Relaxed point defects in GeAl2Ni3 (Cmcm)

Each is one defect in a periodic cell, named by the atoms that it adds and removes. Nearby atoms may have rearranged, and its site needn't be the most stable one. Unless it was free, the lattice is the bulk crystal's, which may come from another functional.

One interstitial H atom (Al8Ge4HNi12), relaxed in r2SCAN with the lattice free:
25
Lattice="-2.04 6.1216 0.0305 -4.058 -0.0213 -5.762 -4.0834 0.0275 5.78" pbc="T T T"
Ni -6.086 6.084 -5.71
Ge -4.053 1.974 -4.268
Al -6.127 4.084 -4.268
Ni -6.09 1.992 -2.906
Ni -4.009 4.066 -2.866
Ni -6.13 6.054 -2.766
Ge -6.041 3.998 -1.462
Al -6.113 0.046 -1.396
Al -2.014 0.03 -1.426
Al -4.056 2.016 -1.439
Ni -4.11 4.079 -0.008
Ni -3.981 0.142 0.068
Ni -2.035 2.043 0.055
Ni -6.11 2.087 0.079
Ni -8.254 3.958 0.066
H -7.219 5.199 0.145
Al -6.139 0.014 1.517
Ge -4.068 2.089 1.504
Al -6.072 4.134 1.498
Al -4.05 6.071 1.507
Ni -6.087 2.098 2.907
Ni -6.117 6.13 2.925
Ni -4.049 4.096 3.04
Al -4.07 1.997 4.363
Ge -6.134 4.111 4.378
